Relaxed structures from a DFT study of Si(CH3)3(OC(CH3)(CHC(CH3)(O))) adsorbed on Mo(110)

They can include metastable forms and reference structures, such as a clean host or a free molecule. Learned potentials proposed many of the starting structures, and made any amorphous part.

A slab (C8H16Mo100O2Si), relaxed in rev-vdW-DF2 with the first 50 atoms held:
127
Lattice="13.6343 0 0 -4.5448 12.8545 0 0 0 25" pbc="T T F"
Mo 0 0 6
Mo 2.727 0 6
Mo 5.454 0 6
Mo 8.181 0 6
Mo 10.907 0 6
Mo -0.909 2.571 6
Mo 1.818 2.571 6
Mo 4.545 2.571 6
Mo 7.272 2.571 6
Mo 9.998 2.571 6
Mo -1.818 5.142 6
Mo 0.909 5.142 6
Mo 3.636 5.142 6
Mo 6.363 5.142 6
Mo 9.089 5.142 6
Mo -2.727 7.713 6
Mo 0 7.713 6
Mo 2.727 7.713 6
Mo 5.454 7.713 6
Mo 8.181 7.713 6
Mo -3.636 10.284 6
Mo -0.909 10.284 6
Mo 1.818 10.284 6
Mo 4.545 10.284 6
Mo 7.272 10.284 6
Mo 0.909 1.286 8.226
Mo 3.636 1.286 8.226
Mo 6.363 1.286 8.226
Mo 9.089 1.286 8.226
Mo 11.816 1.286 8.226
Mo 0 3.856 8.226
Mo 2.727 3.856 8.226
Mo 5.454 3.856 8.226
Mo 8.181 3.856 8.226
Mo 10.907 3.856 8.226
Mo -0.909 6.427 8.226
Mo 1.818 6.427 8.226
Mo 4.545 6.427 8.226
Mo 7.272 6.427 8.226
Mo 9.999 6.427 8.226
Mo -1.818 8.998 8.226
Mo 0.909 8.998 8.226
Mo 3.636 8.998 8.226
Mo 6.363 8.998 8.226
Mo 9.089 8.998 8.226
Mo -2.727 11.569 8.226
Mo 0 11.569 8.226
Mo 2.727 11.569 8.226
Mo 5.454 11.569 8.226
Mo 8.181 11.569 8.226
Mo 5.446 0.004 10.447
Mo -0.908 2.588 10.45
Mo 1.82 2.568 10.449
Mo 4.547 2.573 10.446
Mo 6.363 5.144 10.449
Mo 4.532 10.273 10.427
Mo 9.994 10.282 10.443
Mo -1.813 12.849 10.442
Mo 3.622 12.825 10.415
Mo 10.901 0.016 10.508
Mo 13.613 0.007 10.473
Mo 7.284 2.565 10.453
Mo 10.016 2.564 10.486
Mo 0.909 5.148 10.459
Mo 3.639 5.144 10.457
Mo 9.093 5.141 10.461
Mo 11.812 5.144 10.464
Mo -0.006 7.709 10.462
Mo 2.725 7.712 10.461
Mo 5.46 7.72 10.46
Mo 8.181 7.717 10.451
Mo 10.905 7.712 10.457
Mo -0.911 10.281 10.454
Mo 1.807 10.279 10.461
Mo 7.257 10.299 10.48
Mo 0.961 1.306 12.555
Mo 3.647 1.292 12.595
Mo 6.351 1.288 12.576
Mo 10.86 3.836 12.631
Mo 0.016 3.882 12.567
Mo 2.754 3.872 12.582
Mo 5.449 3.864 12.598
Mo 8.136 3.9 12.588
Mo -0.914 6.44 12.597
Mo 1.825 6.441 12.603
Mo 4.543 6.429 12.596
Mo 7.272 6.433 12.598
Mo 10.001 6.426 12.596
Mo -1.826 9.003 12.595
Mo 0.902 8.988 12.596
Mo 3.643 9 12.576
Mo 6.37 8.991 12.591
Mo 9.083 9 12.593
Mo -2.723 11.571 12.586
Mo -0.009 11.574 12.596
Mo 2.701 11.561 12.558
Mo 8.26 11.583 12.649
Mo 9.019 1.282 12.668
Mo 11.906 1.332 12.727
Mo 5.417 11.598 12.678
O 7.524 12.673 14.296
O 11.008 2.354 14.642
C 9.692 1.661 14.714
C 6.285 12.123 14.702
C 9.727 0.201 14.815
H 0.174 3.997 15.025
H 0.52 2.253 15.333
H 8.6 3.432 15.339
H 4.319 12.645 15.349
H 7.152 10.282 15.42
H 7.721 1.9 15.532
C 8.71 2.37 15.624
C 0.004 3.145 15.718
C 6.416 11.034 15.743
H 10.948 5.142 15.817
H 5.451 10.529 15.89
Si 11.84 2.852 16.109
H 9.005 2.326 16.689
H 0.506 3.44 16.658
C 11.082 4.462 16.675
H 6.743 11.448 16.714
H 12.329 0.611 17.012
H 10.113 4.349 17.178
C 11.722 1.463 17.351
H 11.776 4.954 17.377
H 10.699 1.109 17.536
H 12.136 1.811 18.311

A slab (C8H16Mo100O2Si), relaxed in rev-vdW-DF2 with the first 50 atoms held:
127
Lattice="13.6343 0 0 -4.5448 12.8545 0 0 0 25" pbc="T T F"
Mo 0 0 6
Mo 2.727 0 6
Mo 5.454 0 6
Mo 8.181 0 6
Mo 10.907 0 6
Mo -0.909 2.571 6
Mo 1.818 2.571 6
Mo 4.545 2.571 6
Mo 7.272 2.571 6
Mo 9.998 2.571 6
Mo -1.818 5.142 6
Mo 0.909 5.142 6
Mo 3.636 5.142 6
Mo 6.363 5.142 6
Mo 9.089 5.142 6
Mo -2.727 7.713 6
Mo 0 7.713 6
Mo 2.727 7.713 6
Mo 5.454 7.713 6
Mo 8.181 7.713 6
Mo -3.636 10.284 6
Mo -0.909 10.284 6
Mo 1.818 10.284 6
Mo 4.545 10.284 6
Mo 7.272 10.284 6
Mo 0.909 1.286 8.226
Mo 3.636 1.286 8.226
Mo 6.363 1.286 8.226
Mo 9.089 1.286 8.226
Mo 11.816 1.286 8.226
Mo 0 3.856 8.226
Mo 2.727 3.856 8.226
Mo 5.454 3.856 8.226
Mo 8.181 3.856 8.226
Mo 10.907 3.856 8.226
Mo -0.909 6.427 8.226
Mo 1.818 6.427 8.226
Mo 4.545 6.427 8.226
Mo 7.272 6.427 8.226
Mo 9.999 6.427 8.226
Mo -1.818 8.998 8.226
Mo 0.909 8.998 8.226
Mo 3.636 8.998 8.226
Mo 6.363 8.998 8.226
Mo 9.089 8.998 8.226
Mo -2.727 11.569 8.226
Mo 0 11.569 8.226
Mo 2.727 11.569 8.226
Mo 5.454 11.569 8.226
Mo 8.181 11.569 8.226
Mo 13.628 0.006 10.445
Mo 1.815 2.57 10.449
Mo -1.819 5.149 10.446
Mo 3.633 5.142 10.448
Mo 5.449 7.715 10.448
Mo 2.726 0 10.454
Mo 5.448 0.003 10.459
Mo 8.168 0.001 10.452
Mo 10.898 0.014 10.464
Mo 4.55 2.57 10.458
Mo 7.29 2.557 10.475
Mo 9.995 2.584 10.479
Mo 12.709 2.578 10.467
Mo 0.905 5.136 10.457
Mo 6.379 5.133 10.456
Mo 9.099 5.138 10.454
Mo -2.729 7.716 10.46
Mo 0 7.712 10.459
Mo 2.726 7.711 10.457
Mo 8.176 7.711 10.456
Mo -3.633 10.281 10.452
Mo -0.905 10.286 10.461
Mo 1.82 10.285 10.46
Mo 4.551 10.287 10.454
Mo 7.275 10.283 10.451
Mo 0.919 1.291 12.568
Mo 3.612 1.285 12.582
Mo 6.343 1.272 12.631
Mo 0.022 3.869 12.571
Mo 2.724 3.859 12.596
Mo 5.412 3.883 12.56
Mo 10.912 3.893 12.645
Mo 1.822 6.431 12.604
Mo 4.533 6.44 12.595
Mo 10.001 6.449 12.587
Mo -0.891 6.451 12.575
Mo 7.259 6.451 12.571
Mo -1.813 9.007 12.603
Mo 0.912 8.997 12.604
Mo 3.633 8.985 12.601
Mo 6.362 8.992 12.598
Mo 9.088 9.003 12.594
Mo 2.723 11.543 12.572
Mo 5.435 11.529 12.574
Mo 8.182 11.538 12.565
Mo -2.73 11.568 12.589
Mo -0.013 11.56 12.595
Mo 9.089 1.25 12.716
Mo 11.809 1.259 12.666
Mo 8.127 3.879 12.724
H 12.581 0.827 14.512
C 10.603 1.968 14.628
H 5.864 1.746 14.671
O 8.063 3.583 14.707
C 8.048 2.224 14.775
O 10.818 3.398 14.769
C 9.258 1.479 14.936
C 11.735 1.163 15.224
H 10.571 6.545 15.195
C 6.78 1.631 15.334
H 9.188 0.525 15.464
H 6.888 0.574 15.606
H 8.991 5.78 15.602
H 11.377 0.229 15.676
H -0.43 5.03 15.73
C 10.027 5.93 15.94
H 12.296 1.754 15.963
H 6.469 2.217 16.217
Si 10.887 4.307 16.239
C -0.934 4.582 16.604
H -0.397 3.658 16.863
H 10.008 6.523 16.869
H 8.965 3.215 17.372
H -0.82 5.283 17.447
C 10.041 3.311 17.575
H 10.465 2.304 17.697
H 10.159 3.837 18.536

A slab (C8H16Mo100O2Si), relaxed in rev-vdW-DF2 with the first 50 atoms held:
127
Lattice="13.6343 0 0 -4.5448 12.8545 0 0 0 25" pbc="T T F"
Mo 0 0 6
Mo 2.727 0 6
Mo 5.454 0 6
Mo 8.181 0 6
Mo 10.907 0 6
Mo -0.909 2.571 6
Mo 1.818 2.571 6
Mo 4.545 2.571 6
Mo 7.272 2.571 6
Mo 9.998 2.571 6
Mo -1.818 5.142 6
Mo 0.909 5.142 6
Mo 3.636 5.142 6
Mo 6.363 5.142 6
Mo 9.089 5.142 6
Mo -2.727 7.713 6
Mo 0 7.713 6
Mo 2.727 7.713 6
Mo 5.454 7.713 6
Mo 8.181 7.713 6
Mo -3.636 10.284 6
Mo -0.909 10.284 6
Mo 1.818 10.284 6
Mo 4.545 10.284 6
Mo 7.272 10.284 6
Mo 0.909 1.286 8.226
Mo 3.636 1.286 8.226
Mo 6.363 1.286 8.226
Mo 9.089 1.286 8.226
Mo 11.816 1.286 8.226
Mo 0 3.856 8.226
Mo 2.727 3.856 8.226
Mo 5.454 3.856 8.226
Mo 8.181 3.856 8.226
Mo 10.907 3.856 8.226
Mo -0.909 6.427 8.226
Mo 1.818 6.427 8.226
Mo 4.545 6.427 8.226
Mo 7.272 6.427 8.226
Mo 9.999 6.427 8.226
Mo -1.818 8.998 8.226
Mo 0.909 8.998 8.226
Mo 3.636 8.998 8.226
Mo 6.363 8.998 8.226
Mo 9.089 8.998 8.226
Mo -2.727 11.569 8.226
Mo 0 11.569 8.226
Mo 2.727 11.569 8.226
Mo 5.454 11.569 8.226
Mo 8.181 11.569 8.226
Mo 8.179 7.715 10.448
Mo 10.904 7.715 10.45
Mo -3.634 10.286 10.449
Mo 7.276 10.279 10.443
Mo 3.631 12.837 10.426
Mo 6.343 12.832 10.425
Mo -0.002 0.011 10.453
Mo 2.729 0.003 10.452
Mo 5.456 0.007 10.457
Mo 1.813 2.578 10.465
Mo 4.549 2.575 10.456
Mo 7.293 2.558 10.475
Mo 10.001 2.572 10.489
Mo 12.719 2.576 10.489
Mo -1.816 5.147 10.463
Mo 0.921 5.134 10.458
Mo 3.636 5.138 10.458
Mo 6.371 5.132 10.457
Mo 9.078 5.139 10.455
Mo 0.006 7.711 10.459
Mo 2.728 7.706 10.461
Mo 5.451 7.71 10.451
Mo -0.909 10.285 10.458
Mo 1.82 10.284 10.461
Mo 4.545 10.272 10.459
Mo 0.958 1.253 12.607
Mo 3.641 1.29 12.595
Mo 6.346 1.281 12.589
Mo 5.476 3.846 12.589
Mo 2.709 3.857 12.607
Mo 10.92 3.959 12.585
Mo 1.822 6.416 12.602
Mo 4.545 6.421 12.595
Mo 7.257 6.432 12.575
Mo -0.861 6.489 12.555
Mo 10.007 6.482 12.606
Mo -1.804 9.028 12.588
Mo 0.93 9.012 12.602
Mo 3.627 8.983 12.602
Mo 6.369 8.986 12.593
Mo 9.087 9.03 12.583
Mo 5.441 11.532 12.559
Mo -2.72 11.569 12.596
Mo 0.003 11.564 12.6
Mo 2.735 11.575 12.573
Mo 8.183 11.563 12.588
Mo 11.822 1.168 12.667
Mo 9.132 1.311 12.678
Mo -0.013 3.803 12.67
Mo 8.18 3.914 12.685
O 12.074 3.467 14.286
C 9.215 2.133 14.723
C 11.911 2.132 14.691
O 9.144 3.602 14.702
C 10.576 1.562 14.783
H 10.829 6.045 14.878
H 9.169 6.819 14.901
H 10.595 0.608 15.32
H 0.337 1.921 15.312
H 7.196 1.901 15.466
C 9.915 6.238 15.488
H 8.21 0.449 15.613
C 8.213 1.544 15.699
C 12.96 1.669 15.677
H 12.909 0.583 15.83
H 6.801 5.156 15.95
Si 9.212 4.623 16.104
H 10.239 6.899 16.309
H 12.825 2.169 16.655
H 8.441 1.8 16.751
C 7.48 4.841 16.759
H 11.427 3.951 16.963
H 7.077 3.919 17.203
C 10.398 3.887 17.344
H 7.469 5.625 17.532
H 10.185 2.841 17.605
H 10.346 4.48 18.272

A slab (C8H16Mo100O2Si), relaxed in rev-vdW-DF2 with the first 50 atoms held:
127
Lattice="13.6343 0 0 -4.5448 12.8545 0 0 0 25" pbc="T T F"
Mo 0 0 6
Mo 2.727 0 6
Mo 5.454 0 6
Mo 8.181 0 6
Mo 10.907 0 6
Mo -0.909 2.571 6
Mo 1.818 2.571 6
Mo 4.545 2.571 6
Mo 7.272 2.571 6
Mo 9.998 2.571 6
Mo -1.818 5.142 6
Mo 0.909 5.142 6
Mo 3.636 5.142 6
Mo 6.363 5.142 6
Mo 9.089 5.142 6
Mo -2.727 7.713 6
Mo 0 7.713 6
Mo 2.727 7.713 6
Mo 5.454 7.713 6
Mo 8.181 7.713 6
Mo -3.636 10.284 6
Mo -0.909 10.284 6
Mo 1.818 10.284 6
Mo 4.545 10.284 6
Mo 7.272 10.284 6
Mo 0.909 1.286 8.226
Mo 3.636 1.286 8.226
Mo 6.363 1.286 8.226
Mo 9.089 1.286 8.226
Mo 11.816 1.286 8.226
Mo 0 3.856 8.226
Mo 2.727 3.856 8.226
Mo 5.454 3.856 8.226
Mo 8.181 3.856 8.226
Mo 10.907 3.856 8.226
Mo -0.909 6.427 8.226
Mo 1.818 6.427 8.226
Mo 4.545 6.427 8.226
Mo 7.272 6.427 8.226
Mo 9.999 6.427 8.226
Mo -1.818 8.998 8.226
Mo 0.909 8.998 8.226
Mo 3.636 8.998 8.226
Mo 6.363 8.998 8.226
Mo 9.089 8.998 8.226
Mo -2.727 11.569 8.226
Mo 0 11.569 8.226
Mo 2.727 11.569 8.226
Mo 5.454 11.569 8.226
Mo 8.181 11.569 8.226
Mo -0.002 0.002 10.448
Mo 2.723 0.002 10.45
Mo -0.904 2.566 10.443
Mo 1.819 2.573 10.449
Mo 9.085 5.125 10.426
Mo 11.797 5.119 10.425
Mo 4.545 2.572 10.458
Mo 7.273 2.571 10.461
Mo 9.999 2.559 10.459
Mo 3.638 5.145 10.452
Mo 6.365 5.149 10.457
Mo 0.907 5.153 10.453
Mo -2.725 7.714 10.489
Mo -0.007 7.718 10.489
Mo 2.722 7.72 10.465
Mo 5.458 7.716 10.456
Mo 8.202 7.7 10.475
Mo -0.907 10.289 10.463
Mo 1.83 10.276 10.458
Mo 4.545 10.28 10.458
Mo 7.28 10.274 10.456
Mo 9.988 10.281 10.455
Mo 3.637 12.848 10.461
Mo 0.915 12.853 10.459
Mo 6.359 12.852 10.451
Mo 0.906 1.317 12.583
Mo 3.65 1.315 12.588
Mo 6.384 1.299 12.602
Mo 9.081 1.271 12.602
Mo 11.822 1.273 12.593
Mo 0.003 3.85 12.588
Mo 10.895 3.819 12.559
Mo 2.734 3.857 12.596
Mo 5.456 3.851 12.6
Mo 8.188 3.863 12.573
Mo 1.867 6.395 12.607
Mo 4.55 6.432 12.595
Mo 7.255 6.422 12.589
Mo 3.618 8.998 12.607
Mo 6.385 8.988 12.589
Mo -1.806 9.101 12.587
Mo -2.718 11.624 12.606
Mo 0.048 11.631 12.555
Mo 2.731 11.557 12.601
Mo 5.454 11.563 12.595
Mo 8.166 11.574 12.575
Mo -0.903 6.31 12.666
Mo 10.04 6.453 12.678
Mo 0.897 8.945 12.67
Mo 9.089 9.056 12.684
O -0.649 8.605 14.286
C -0.813 7.27 14.692
C 10.126 7.274 14.722
O 10.059 8.744 14.7
C -2.148 6.702 14.783
H -1.887 11.19 14.886
H -3.549 11.959 14.889
H 11.504 5.746 15.318
H 1.248 7.058 15.311
H 8.107 7.05 15.47
C -2.807 11.381 15.485
H 9.115 5.593 15.613
C 9.123 6.688 15.7
C 0.236 6.806 15.677
H 0.185 5.72 15.828
H 7.712 10.296 15.932
Si 10.121 9.767 16.101
H -2.494 12.046 16.308
H 0.101 7.305 16.655
C 8.386 9.987 16.747
H 9.355 6.941 16.752
H -1.301 9.085 16.955
H 7.98 9.07 17.196
C -2.328 9.035 17.344
H 8.37 10.779 17.514
H -2.548 7.994 17.619
H -2.369 9.64 18.264
